Relaxed structures from a DFT study of interstitial H in amorphous Ga-Zn oxide (Ga:Zn = 1:1)

They can include metastable forms and reference structures, such as a clean host or a free molecule. Learned potentials proposed many of the starting structures, and made any amorphous part.

A periodic cell (Ga36HO90Zn36, charge -1), relaxed in r2SCAN:
163
Lattice="12.7133 0 0 0 12.7133 0 0 0 12.7133" pbc="T T T"
O 2.909 1.492 0.115
Zn 2.645 12.152 0.096
Ga 6.913 9.295 0.239
O 9.633 3.545 0.405
Ga 4.44 6.018 0.358
O 5.219 9.819 0.604
O 8.033 10.713 0.555
O 12.529 9.098 0.669
Ga 1.4 2.344 0.787
O 2.955 4.986 0.776
O 0.355 6.447 0.83
Zn 4.983 1.77 0.89
Zn 12.386 12.269 1.027
O 5.781 12.605 1.003
O 7.016 2.5 1.101
Ga 7.682 12.45 1.125
O 7.515 7.923 1.298
O 10.731 11.34 1.384
O 0.1 1.3 1.48
Ga 6.337 4.136 1.524
O 2.951 8.207 1.591
Zn 9.335 8.219 1.698
Zn 9.528 4.85 1.8
Zn 1.13 7.93 1.813
Ga 4.958 11.123 1.893
O 3.152 11.433 1.858
O 10.351 6.583 2.024
O 5.104 6.369 2.105
O 4.756 3.323 2.23
Ga 11.748 9.838 2.265
O 1.721 3.124 2.421
O 0.226 11.165 2.631
Ga 3.059 4.314 2.701
O 7.556 4.91 2.676
Zn 6.922 6.807 2.723
O 8.193 12.697 2.837
Ga 3.789 7.373 2.973
O 10.012 9.49 3.044
Zn 9.817 11.703 3.187
O 12.534 8.305 3.284
O 6.023 10.764 3.314
Ga 1.897 11.327 3.273
Zn 0.737 1.584 3.38
O 2.651 5.993 3.414
O 9.89 3.954 3.491
Ga 11.441 6.784 3.49
O 12.51 5.313 3.821
O 4.908 0.743 4.035
Ga 5.045 2.535 3.967
Zn 6.634 12.501 4.019
O 1.855 0.223 4.111
Ga 8.204 3.771 4.212
O 2.031 9.747 4.243
O 4.517 8.411 4.266
Ga 11.477 3.926 4.398
O 7.541 7.645 4.438
Zn 6.301 9.222 4.374
O 12.118 2.269 4.549
O 3.639 3.574 4.521
O 6.762 2.695 4.556
Zn 9.444 8.613 4.707
Zn 1.364 5.869 4.833
O 10.474 12.203 4.9
O 10.578 7.111 5.083
Zn 0.428 9.009 5.13
Zn 3.367 0.368 5.246
Ga 3.482 9.578 5.31
Zn 10.779 1.24 5.512
O 9.14 2.446 5.689
O 8.196 4.924 5.694
O 3.842 11.277 5.841
Ga 7.466 6.586 5.985
O 7.035 12.386 6.005
H 1.29 3.164 6.147
O 0.661 7.287 6.073
Zn 7.441 1.587 6.151
O 9.472 9.771 6.203
Ga 2.963 3.615 6.261
O 11.244 4.483 6.266
O 6.236 9.587 6.309
Zn 11.081 11.022 6.269
O 2.363 5.413 6.417
Zn 11.58 6.471 6.608
O 0.034 10.17 6.581
Ga 9.507 3.943 6.713
O 3.249 1.674 6.753
O 5.709 6.605 6.769
O 3.435 8.472 6.847
Zn 8.066 10.943 6.753
Zn 5.467 11.437 6.78
Zn 12.7 3.302 7.182
Ga 2.162 7.1 7.293
Ga 5.27 8.379 7.303
O 11.338 1.93 7.354
O 4.395 3.882 7.479
O 8.403 7.007 7.472
O 6.85 2.111 7.921
Zn 9.143 8.686 7.868
Zn 4.956 2.1 7.993
Ga 4.912 5.502 8.063
O 10.756 11.864 8.096
Zn 1.055 10.273 8.178
Zn 2.331 1.091 8.345
O 8.975 4.048 8.443
O 11.664 6.259 8.587
O 8.148 10.239 8.58
Ga 10.838 0.88 8.736
O 1.298 8.181 8.659
O 5.2 11.063 8.657
O 3.292 6.245 8.756
O 2.105 11.832 8.79
O 1.075 3.705 8.856
Zn 7.903 5.726 8.854
O 10.737 8.895 8.946
O 5.668 8.515 9.065
Ga 8.09 2.573 9.181
O 4.132 0.982 9.333
Ga 12.255 7.878 9.253
Ga 10.896 10.644 9.447
O 9.103 1.036 9.485
O 6.075 5.487 9.529
Ga 3.813 11.816 9.537
Ga 2.455 4.727 9.601
Ga 6.622 10.11 9.573
Ga 10.743 5.388 9.987
O 12.697 10.601 9.952
O 12.023 1.04 10.113
Ga 0.201 2.712 10.236
O 11.253 3.616 10.245
O 9.116 6.251 10.196
O 1.761 1.538 10.272
O 3.751 3.716 10.428
Zn 2.362 7.6 10.414
Zn 0.728 12.436 10.405
Zn 5.776 7.255 10.507
O 6.949 11.644 10.683
Ga 8.592 12.444 10.734
O 7.597 3.156 10.836
O 1.692 5.831 10.87
O 9.971 11.256 10.905
Ga 3.503 1.917 10.955
Zn 5.724 3.853 10.973
O 12.549 8.132 11.036
Zn 8.875 7.76 11.216
O 7.147 8.694 11.183
O 2.329 9.267 11.346
O 3.89 11.81 11.359
Zn 5.628 12.634 11.628
O 5.249 1.862 11.662
O 11.246 5.794 11.746
O 4.304 7.254 11.741
Ga 0.591 9.796 11.667
O 0.585 3.512 12.219
Zn 11.25 3.9 12.237
O 0.839 11.629 12.251
O 8.456 0.667 12.372
Ga 8.25 2.533 12.462
O 10.06 8.444 12.534
O 5.865 4.916 12.639
Ga 1.346 5.276 12.575
Ga 11.723 7.388 12.552
Zn 9.878 10.435 12.645
Zn 3.647 8.982 12.66

A periodic cell (Ga36HO90Zn36, charge -1), relaxed in HSE06:
163
Lattice="12.7133 0 0 0 12.7133 0 0 0 12.7133" pbc="T T T"
O 2.902 1.498 0.111
Zn 2.647 12.159 0.095
Ga 6.913 9.285 0.241
O 9.635 3.538 0.401
Ga 4.45 6.004 0.369
O 8.028 10.707 0.544
O 5.222 9.819 0.592
O 12.53 9.103 0.656
Ga 1.399 2.346 0.788
O 2.959 4.987 0.783
O 0.363 6.455 0.814
Zn 4.985 1.763 0.887
Zn 12.388 12.27 1.026
O 5.783 12.596 0.999
O 7.019 2.492 1.094
Ga 7.68 12.439 1.118
O 7.518 7.927 1.309
O 10.734 11.336 1.382
O 0.103 1.302 1.476
Ga 6.343 4.118 1.53
O 2.949 8.209 1.615
Zn 9.346 8.199 1.694
Zn 9.527 4.826 1.816
Zn 1.125 7.936 1.804
Ga 4.957 11.113 1.881
O 3.155 11.433 1.857
O 10.34 6.562 2.049
O 5.106 6.369 2.111
O 4.764 3.316 2.236
Ga 11.748 9.836 2.256
O 1.732 3.119 2.417
O 0.234 11.151 2.614
Ga 3.065 4.305 2.702
O 7.553 4.895 2.68
Zn 6.928 6.795 2.723
O 8.184 12.679 2.828
Ga 3.79 7.361 2.979
O 10.023 9.478 3.033
Zn 9.825 11.719 3.182
O 12.533 8.304 3.276
O 6.007 10.753 3.308
Ga 1.897 11.325 3.266
Zn 0.734 1.587 3.378
O 2.663 5.978 3.418
O 9.882 3.935 3.506
Ga 11.441 6.791 3.494
O 12.5 5.318 3.837
O 4.908 0.753 4.042
Ga 5.05 2.537 3.974
Zn 6.621 12.484 4.012
O 1.852 0.218 4.1
Ga 8.198 3.772 4.225
O 2.032 9.758 4.248
O 4.502 8.404 4.272
Ga 11.469 3.932 4.406
O 7.533 7.642 4.445
Zn 6.282 9.213 4.38
O 12.122 2.284 4.549
O 3.645 3.573 4.521
O 6.761 2.7 4.565
Zn 9.446 8.616 4.702
Zn 1.371 5.865 4.83
O 10.498 12.212 4.89
O 10.588 7.124 5.085
Zn 0.437 9.007 5.13
Zn 3.358 0.37 5.239
Ga 3.479 9.578 5.311
Zn 10.785 1.251 5.508
O 9.135 2.446 5.7
O 8.193 4.931 5.696
O 3.835 11.276 5.837
Ga 7.46 6.59 5.991
O 7.03 12.382 5.997
H 1.294 3.171 6.138
O 0.671 7.285 6.071
Zn 7.438 1.583 6.157
O 9.466 9.781 6.192
Ga 2.976 3.622 6.26
O 11.231 4.483 6.27
O 6.221 9.585 6.313
Zn 11.077 11.031 6.273
O 2.364 5.412 6.419
Zn 11.592 6.466 6.601
O 0.032 10.176 6.574
O 3.247 1.685 6.749
Ga 9.497 3.944 6.713
O 5.708 6.613 6.782
O 3.435 8.471 6.845
Zn 8.058 10.941 6.751
Zn 5.458 11.434 6.774
Zn 12.697 3.305 7.184
Ga 2.167 7.099 7.288
Ga 5.264 8.381 7.311
O 11.349 1.922 7.357
O 4.408 3.892 7.471
O 8.39 7.017 7.475
O 6.845 2.086 7.932
Zn 9.144 8.696 7.859
Zn 4.951 2.111 7.996
Ga 4.913 5.506 8.07
O 10.759 11.87 8.105
Zn 1.05 10.292 8.168
Zn 2.329 1.098 8.342
O 8.954 4.031 8.433
O 11.665 6.275 8.59
O 8.133 10.238 8.572
Ga 10.839 0.884 8.739
O 1.297 8.18 8.651
O 5.195 11.086 8.656
O 3.29 6.237 8.751
O 2.104 11.844 8.787
O 1.081 3.71 8.861
Zn 7.917 5.724 8.859
O 10.748 8.912 8.925
O 5.649 8.54 9.073
Ga 8.084 2.561 9.181
Ga 12.254 7.895 9.24
O 4.122 0.994 9.332
Ga 10.902 10.65 9.45
O 9.106 1.033 9.489
O 6.078 5.501 9.527
Ga 3.807 11.832 9.532
Ga 2.459 4.729 9.605
Ga 6.61 10.128 9.559
Ga 10.764 5.404 9.993
O 12.7 10.605 9.952
O 12.024 1.053 10.108
Ga 0.205 2.719 10.235
O 11.269 3.634 10.245
O 9.133 6.246 10.197
O 1.758 1.548 10.274
O 3.754 3.714 10.42
Zn 2.324 7.608 10.407
Zn 0.725 12.446 10.407
Zn 5.768 7.268 10.508
O 6.951 11.645 10.676
Ga 8.593 12.44 10.734
O 7.594 3.136 10.837
O 1.706 5.827 10.878
O 9.967 11.251 10.9
Ga 3.498 1.919 10.955
Zn 5.726 3.848 10.984
O 12.554 8.143 11.02
Zn 8.865 7.736 11.242
O 7.149 8.674 11.194
O 3.882 11.822 11.348
O 2.329 9.258 11.364
Zn 5.624 12.628 11.626
O 5.239 1.857 11.662
O 11.254 5.803 11.749
Ga 0.6 9.805 11.665
O 4.316 7.239 11.763
O 0.591 3.518 12.228
Zn 11.25 3.907 12.232
O 0.841 11.634 12.245
O 8.455 0.659 12.37
Ga 8.254 2.524 12.461
Ga 11.74 7.398 12.534
O 10.07 8.435 12.537
Ga 1.356 5.274 12.58
Zn 9.874 10.432 12.645
O 5.868 4.902 12.654
Zn 3.652 8.947 12.673

A periodic cell (Ga36HO90Zn36, charge -1), relaxed in r2SCAN:
163
Lattice="12.7133 0 0 0 12.7133 0 0 0 12.7133" pbc="T T T"
Zn 3.653 9.012 0.021
Zn 2.58 12.201 0.125
O 2.943 1.511 0.223
Ga 6.913 9.323 0.256
O 9.668 3.578 0.371
Ga 4.488 6.047 0.396
O 5.224 9.897 0.599
O 8.038 10.732 0.6
O 12.485 9.145 0.724
Zn 4.946 1.782 0.77
Ga 1.441 2.372 0.918
O 3.004 5.039 0.866
O 0.402 6.555 0.863
O 7.033 2.488 0.99
O 5.794 12.637 0.958
Zn 12.376 12.309 1.113
Ga 7.691 12.496 1.097
O 7.496 7.952 1.333
Ga 6.415 4.133 1.433
O 10.735 11.351 1.44
O 0.153 1.305 1.627
O 2.984 8.245 1.694
Zn 9.324 8.22 1.699
Zn 9.575 4.864 1.773
Zn 1.155 8.04 1.831
Ga 4.975 11.194 1.918
O 3.143 11.456 1.9
O 10.393 6.602 2.027
O 4.835 3.314 2.103
O 5.129 6.366 2.149
Ga 11.729 9.844 2.336
O 1.874 3.06 2.591
O 7.604 4.894 2.63
Ga 3.194 4.303 2.728
Zn 6.947 6.79 2.741
O 0.23 11.152 2.692
O 8.239 0.025 2.804
Ga 3.811 7.349 3.041
O 10.027 9.433 3.081
Zn 9.838 11.751 3.198
O 12.58 8.28 3.337
O 6.061 10.738 3.311
Ga 1.898 11.309 3.328
Zn 0.777 1.581 3.493
O 9.942 3.95 3.463
Ga 11.487 6.749 3.502
O 2.753 5.935 3.557
O 5.04 0.656 3.759
Ga 5.23 2.446 3.758
O 12.496 5.246 3.822
Zn 6.775 12.42 4.047
Ga 8.26 3.76 4.181
O 1.86 0.178 4.255
O 4.546 8.375 4.337
O 4.011 3.626 4.434
Ga 11.481 3.856 4.431
Zn 6.338 9.214 4.404
O 2.056 9.764 4.358
O 6.883 2.599 4.467
O 7.565 7.615 4.46
O 12.128 2.205 4.72
Zn 9.464 8.543 4.747
Zn 1.414 5.592 4.853
O 10.518 12.159 4.917
Zn 3.612 0.247 5.015
O 10.718 7.105 5.152
Zn 0.504 8.832 5.154
Ga 3.568 9.599 5.344
Zn 10.714 1.186 5.723
O 9.162 2.517 5.668
O 8.19 4.951 5.653
O 4.033 11.272 5.839
O 1.695 4.124 6.039
Ga 7.408 6.582 6.014
O 7.206 12.379 6.026
H 0.714 1.102 6.097
Ga 3.309 3.329 6.086
Zn 7.473 1.613 6.151
O 0.886 7.025 6.151
O 9.454 9.715 6.221
Zn 11.138 10.858 6.163
O 11.274 4.374 6.34
O 6.223 9.502 6.334
O 3.62 1.531 6.514
O 12.685 9.887 6.648
Ga 9.463 4.008 6.718
Zn 11.645 6.359 6.672
O 5.64 6.588 6.78
Zn 5.685 11.364 6.816
O 3.423 8.551 6.934
O 0.673 1.371 7.027
Zn 0.247 3.308 6.996
Zn 8.524 11.28 6.977
O 4.48 3.827 7.432
Ga 5.271 8.361 7.357
O 8.316 6.976 7.529
Ga 2.119 7.35 7.484
Zn 2.283 0.791 7.834
O 6.83 2.092 7.915
Zn 9.005 8.7 7.861
O 10.469 11.652 7.967
Zn 4.959 2.006 8.072
Ga 4.875 5.452 8.056
Ga 10.667 0.841 8.199
Zn 0.95 10.261 8.236
O 3.09 6.047 8.434
O 8.947 4.044 8.451
O 8.092 10.267 8.616
O 11.636 6.248 8.653
O 5.211 11.199 8.7
O 0.983 3.694 8.832
O 1.176 8.247 8.803
O 2.052 11.742 8.768
Zn 7.855 5.694 8.94
O 5.583 8.573 9.126
O 3.733 1.055 9.222
Ga 8.098 2.522 9.167
O 10.514 8.829 9.167
Ga 12.092 7.892 9.344
O 9.059 0.965 9.41
O 11.958 0.941 9.531
O 5.979 5.517 9.549
Ga 10.763 10.638 9.469
Ga 3.738 11.857 9.527
Ga 2.32 4.707 9.593
Ga 6.576 10.158 9.617
Ga 0.033 2.559 9.973
O 12.573 10.617 9.971
Ga 10.714 5.334 10.067
O 9.09 6.203 10.267
Zn 0.621 12.489 10.341
O 11.233 3.563 10.357
O 3.646 3.724 10.39
Zn 5.747 7.299 10.559
O 1.448 1.587 10.725
Zn 1.979 7.678 10.704
Ga 8.581 12.469 10.729
O 7.568 3.141 10.801
O 6.937 11.65 10.752
Ga 3.29 1.938 10.936
O 1.713 5.827 10.933
Zn 5.652 3.802 10.957
O 9.942 11.273 10.957
Zn 8.93 7.853 11.108
O 12.563 8.147 11.1
O 7.154 8.717 11.193
O 3.799 11.88 11.343
O 5.122 1.848 11.502
O 2.242 9.349 11.515
Zn 5.566 12.626 11.617
Ga 0.491 9.902 11.748
O 11.279 5.802 11.783
O 4.309 7.312 11.826
Zn 11.381 3.901 12.347
O 0.749 11.715 12.264
O 8.519 0.688 12.363
Ga 8.315 2.553 12.402
O 10.054 8.459 12.537
O 0.582 3.654 12.598
O 5.877 4.939 12.584
Ga 11.696 7.394 12.622
Ga 1.385 5.313 12.694
Zn 9.871 10.456 12.693

A periodic cell (Ga36HO90Zn36, charge -1), relaxed in HSE06:
163
Lattice="12.7133 0 0 0 12.7133 0 0 0 12.7133" pbc="T T T"
Zn 3.652 8.983 0.038
Zn 2.587 12.206 0.121
O 2.935 1.517 0.219
Ga 6.906 9.309 0.272
O 9.668 3.566 0.372
Ga 4.494 6.036 0.408
O 5.222 9.887 0.605
O 8.031 10.72 0.588
O 12.486 9.149 0.707
Zn 4.941 1.774 0.771
O 0.406 6.563 0.845
Ga 1.436 2.372 0.918
O 3.007 5.04 0.874
O 7.035 2.481 0.984
O 5.794 12.625 0.954
Zn 12.378 12.305 1.108
Ga 7.688 12.48 1.089
O 7.506 7.946 1.348
Ga 6.418 4.115 1.44
O 10.738 11.341 1.43
O 0.151 1.304 1.619
O 2.979 8.232 1.713
Zn 9.337 8.199 1.714
Zn 9.571 4.835 1.795
Zn 1.148 8.039 1.826
Ga 4.973 11.185 1.913
O 3.146 11.453 1.896
O 4.84 3.305 2.108
O 10.373 6.576 2.069
O 5.131 6.366 2.155
Ga 11.73 9.84 2.322
O 1.876 3.056 2.584
O 7.599 4.876 2.638
Ga 3.195 4.293 2.728
Zn 6.953 6.773 2.746
O 0.237 11.137 2.675
O 8.232 0.008 2.792
Ga 3.811 7.335 3.048
O 10.042 9.426 3.076
Zn 9.846 11.764 3.188
O 12.577 8.278 3.332
O 6.051 10.73 3.307
Ga 1.898 11.303 3.318
Zn 0.772 1.578 3.485
O 9.935 3.925 3.48
Ga 11.484 6.755 3.515
O 2.764 5.919 3.563
O 5.042 0.664 3.761
Ga 5.233 2.447 3.763
O 12.485 5.252 3.84
Zn 6.767 12.411 4.037
O 1.863 0.171 4.233
Ga 8.256 3.757 4.202
O 4.537 8.367 4.34
O 2.065 9.766 4.35
O 4.007 3.616 4.429
Ga 11.475 3.86 4.44
Zn 6.324 9.206 4.409
O 6.875 2.607 4.481
O 7.561 7.611 4.467
O 12.135 2.218 4.716
Zn 9.469 8.548 4.748
Zn 1.413 5.59 4.853
O 10.541 12.168 4.899
Zn 3.606 0.251 5.007
Zn 0.515 8.837 5.149
O 10.729 7.121 5.162
Ga 3.568 9.596 5.341
Zn 10.713 1.193 5.702
O 9.15 2.517 5.67
O 8.196 4.954 5.663
O 4.027 11.271 5.822
O 1.705 4.132 6.048
Ga 7.408 6.582 6.019
O 7.202 12.38 6.018
H 0.677 1.117 6.11
Ga 3.314 3.337 6.082
Zn 7.464 1.611 6.162
O 0.898 7.029 6.153
O 9.452 9.736 6.206
Zn 11.137 10.873 6.171
O 11.265 4.374 6.344
O 6.206 9.503 6.335
O 3.612 1.54 6.508
O 12.709 9.923 6.625
Ga 9.462 3.993 6.724
Zn 11.654 6.354 6.671
O 5.643 6.596 6.791
Zn 5.674 11.366 6.8
O 3.428 8.55 6.931
O 0.666 1.385 7.036
Zn 0.257 3.32 7.005
Zn 8.524 11.288 6.974
O 4.489 3.84 7.417
Ga 5.271 8.364 7.364
O 8.303 6.993 7.53
Ga 2.129 7.351 7.481
Zn 2.283 0.789 7.817
O 6.82 2.07 7.93
Zn 9.016 8.713 7.851
O 10.47 11.676 7.968
Zn 4.946 2.021 8.069
Ga 4.877 5.456 8.059
Ga 10.665 0.862 8.208
Zn 0.953 10.275 8.227
O 8.923 4.029 8.443
O 3.093 6.048 8.434
O 8.082 10.27 8.603
O 11.643 6.257 8.659
O 5.205 11.229 8.688
O 0.984 3.709 8.844
O 1.188 8.251 8.794
O 2.058 11.753 8.758
Zn 7.866 5.696 8.935
O 5.573 8.602 9.131
O 10.576 8.868 9.068
O 3.726 1.067 9.222
Ga 8.089 2.513 9.171
Ga 12.103 7.906 9.321
O 9.055 0.965 9.423
O 11.953 0.959 9.543
O 5.981 5.536 9.543
Ga 10.78 10.652 9.456
Ga 3.734 11.877 9.519
Ga 2.326 4.713 9.6
Ga 6.562 10.187 9.584
Ga 0.037 2.569 9.973
O 12.584 10.632 9.971
Ga 10.737 5.35 10.072
O 9.104 6.191 10.264
Zn 0.616 12.506 10.348
O 11.249 3.583 10.358
O 3.652 3.724 10.382
Zn 5.731 7.315 10.559
O 1.448 1.604 10.727
Zn 1.968 7.682 10.691
O 6.936 11.644 10.744
Ga 8.583 12.456 10.727
O 7.567 3.126 10.807
Ga 3.289 1.943 10.933
O 1.726 5.827 10.943
O 9.938 11.257 10.943
Zn 5.657 3.798 10.974
O 12.558 8.163 11.077
Zn 8.867 7.755 11.227
O 7.143 8.671 11.23
O 3.797 11.885 11.33
O 5.113 1.845 11.506
O 2.242 9.337 11.53
Zn 5.564 12.62 11.616
Ga 0.504 9.911 11.739
O 11.276 5.814 11.789
O 4.309 7.294 11.842
Zn 11.379 3.908 12.343
O 0.754 11.718 12.26
O 8.514 0.675 12.36
Ga 8.318 2.54 12.403
O 0.581 3.663 12.615
O 5.88 4.93 12.602
Ga 11.717 7.408 12.598
O 10.06 8.439 12.556
Ga 1.392 5.312 12.699
Zn 9.864 10.446 12.684

A periodic cell (Ga36O90Zn36), relaxed in r2SCAN:
162
Lattice="12.7133 0 0 0 12.7133 0 0 0 12.7133" pbc="T T T"
Zn 3.653 9.003 0.052
Zn 2.66 12.23 0.12
Ga 6.914 9.323 0.231
O 3.044 1.515 0.327
Ga 4.462 6.064 0.375
O 9.691 3.545 0.461
O 8.036 10.738 0.54
O 5.232 9.883 0.585
O 12.508 9.109 0.73
Ga 1.465 2.355 0.826
O 3.004 5.021 0.847
Zn 4.991 1.791 0.855
O 0.375 6.489 0.852
O 5.805 12.629 0.959
O 7.048 2.534 1.063
Zn 12.366 12.328 1.125
Ga 7.702 12.479 1.087
O 7.52 7.96 1.303
O 10.727 11.347 1.426
O 0.127 1.354 1.531
Ga 6.381 4.179 1.452
O 2.968 8.14 1.663
Zn 9.342 8.219 1.713
Zn 1.135 7.97 1.85
Zn 9.621 4.818 1.856
Ga 4.995 11.169 1.898
O 3.171 11.382 1.854
O 5.134 6.368 2.132
O 10.333 6.574 2.11
O 4.871 3.355 2.235
Ga 11.727 9.841 2.318
O 1.799 3.133 2.489
O 7.584 4.958 2.645
Ga 3.176 4.274 2.743
Zn 6.924 6.864 2.725
O 0.208 11.15 2.684
O 8.237 0.008 2.801
Ga 3.808 7.318 3.048
O 10.019 9.455 3.086
Zn 9.845 11.745 3.207
O 12.56 8.286 3.338
O 6.074 10.761 3.302
Ga 1.903 11.272 3.252
Zn 0.816 1.606 3.399
Ga 11.469 6.775 3.536
O 9.886 3.866 3.598
O 2.777 5.898 3.606
O 12.485 5.28 3.824
Ga 5.259 2.509 3.92
O 5.02 0.732 3.953
Zn 6.736 12.476 4.022
O 1.857 0.166 4.085
Ga 8.145 3.914 4.129
O 4.566 8.385 4.304
O 2.045 9.705 4.262
Zn 6.341 9.227 4.373
O 3.866 3.528 4.52
Ga 11.503 3.896 4.472
O 7.583 7.621 4.462
O 12.235 2.28 4.639
O 6.977 2.607 4.584
Zn 9.485 8.574 4.752
Zn 1.393 5.611 4.883
O 10.554 12.154 4.925
Zn 3.462 0.329 5.07
O 10.697 7.126 5.18
Zn 0.486 8.887 5.155
Ga 3.529 9.587 5.285
Zn 11.009 1.147 5.568
O 8.202 4.883 5.723
O 3.904 11.283 5.767
Ga 7.47 6.581 6.011
O 7.075 12.397 6.008
O 0.89 7.085 6.147
Ga 3.093 3.298 6.165
O 1.542 4.22 6.196
O 9.472 9.732 6.246
Zn 7.607 1.542 6.276
O 9.452 2.177 6.315
O 11.256 4.426 6.349
O 6.265 9.603 6.309
Zn 11.1 10.911 6.269
O 2.892 1.514 6.548
O 0.01 9.974 6.638
Zn 11.645 6.413 6.685
O 5.691 6.607 6.743
Zn 8.078 10.936 6.744
Ga 9.499 3.956 6.769
Zn 5.484 11.47 6.772
O 3.473 8.55 6.881
Zn 0.121 3.424 7.226
O 4.465 3.789 7.341
Ga 5.317 8.392 7.304
O 12.262 1.497 7.405
O 8.372 7.015 7.505
Ga 2.154 7.373 7.462
Zn 1.464 0.806 7.582
Zn 9.096 8.701 7.938
O 6.908 2.208 7.985
Ga 4.895 5.43 7.974
O 10.817 11.815 8.081
Zn 5.057 2.194 8.279
Zn 0.943 10.31 8.267
O 3.13 6.045 8.386
O 9.046 4.156 8.521
O 11.678 6.264 8.648
O 8.098 10.278 8.58
O 5.116 11.226 8.644
Ga 10.995 0.832 8.678
O 1.917 11.958 8.685
O 1.256 8.287 8.8
Zn 7.852 5.765 8.919
O 1.06 3.636 8.977
O 5.617 8.613 9.072
O 10.681 8.907 9.051
O 3.869 1.174 9.235
Ga 8.214 2.618 9.207
Ga 12.184 7.89 9.34
O 9.215 1.057 9.401
Ga 3.667 12.06 9.392
O 5.99 5.533 9.481
Ga 6.544 10.235 9.541
Ga 10.889 10.667 9.507
Ga 2.41 4.723 9.597
Ga 10.684 5.359 10.02
O 12.675 10.646 10.061
O 11.977 1.027 10.182
O 9.093 6.291 10.228
Ga 0.184 2.68 10.349
O 11.245 3.61 10.322
O 3.769 3.766 10.373
Zn 5.729 7.336 10.508
Zn 0.744 12.516 10.531
O 6.941 11.739 10.645
Zn 2.091 7.691 10.702
Ga 8.611 12.509 10.692
O 1.63 1.582 10.849
O 7.65 3.185 10.847
Ga 3.439 1.959 10.939
O 1.759 5.845 10.914
O 9.932 11.274 10.922
Zn 5.733 3.85 10.975
O 12.618 8.142 11.097
Zn 8.859 7.803 11.249
O 7.13 8.71 11.187
O 3.77 11.987 11.235
O 2.296 9.365 11.514
O 5.221 1.904 11.583
Zn 5.561 12.653 11.584
O 11.225 5.831 11.763
O 4.288 7.308 11.778
Ga 0.554 9.89 11.792
O 8.502 0.698 12.345
Zn 11.315 3.956 12.321
O 0.588 3.608 12.382
O 0.823 11.683 12.367
Ga 8.319 2.559 12.463
O 5.888 4.979 12.598
Ga 11.724 7.401 12.585
O 10.075 8.464 12.559
Ga 1.396 5.296 12.654
Zn 9.878 10.466 12.668
